Relaxed crystal structures

MgSc2Se4 (Fd-3m), relaxed in HSE06:
{"group": "Fd-3m", "origin": 2, "cell": {"a": 11.173}, "sites": [["Mg", "8a", 0.125, 0.125, 0.125], ["Sc", "16d", 0.5, 0.5, 0.5], ["Se", "32e", 0.2578, 0.2578, 0.2578]]}

HgIn2Se4 (I-4), relaxed in HSE06:
{"group": "I-4", "cell": {"a": 5.96, "c": 11.683}, "sites": [["Hg", "2a", 0, 0, 0], ["In", "2b", 0, 0, 0.5], ["In", "2c", 0, 0.5, 0.25], ["Se", "8g", 0.2713, 0.2398, 0.136]]}

Hg2GeSe4 (I-4), relaxed in HSE06:
{"group": "I-4", "cell": {"a": 5.758, "c": 11.573}, "sites": [["Ge", "2a", 0, 0, 0], ["Hg", "2b", 0, 0, 0.5], ["Hg", "2c", 0, 0.5, 0.25], ["Se", "8g", 0.2548, 0.1972, 0.1285]]}

CdIn2Se4 (I-42m), relaxed in HSE06:
{"group": "I-42m", "cell": {"a": 5.837, "c": 12.083}, "sites": [["Cd", "2a", 0, 0, 0], ["In", "4d", 0, 0.5, 0.25], ["Se", "8i", 0.272, 0.272, 0.119]]}

CdAl2Se4 (Fd-3m), relaxed in HSE06:
{"group": "Fd-3m", "origin": 2, "cell": {"a": 10.853}, "sites": [["Cd", "8a", 0.125, 0.125, 0.125], ["Al", "16d", 0.5, 0.5, 0.5], ["Se", "32e", 0.2639, 0.2639, 0.2639]]}

CdIn2Se4 (Fd-3m), relaxed in HSE06:
{"group": "Fd-3m", "origin": 2, "cell": {"a": 11.43}, "sites": [["Cd", "8a", 0.125, 0.125, 0.125], ["In", "16d", 0.5, 0.5, 0.5], ["Se", "32e", 0.2596, 0.2596, 0.2596]]}

ZnAl2Se4 (Fd-3m), relaxed in HSE06:
{"group": "Fd-3m", "origin": 2, "cell": {"a": 10.593}, "sites": [["Zn", "8a", 0.125, 0.125, 0.125], ["Al", "16d", 0.5, 0.5, 0.5], ["Se", "32e", 0.2595, 0.2595, 0.2595]]}
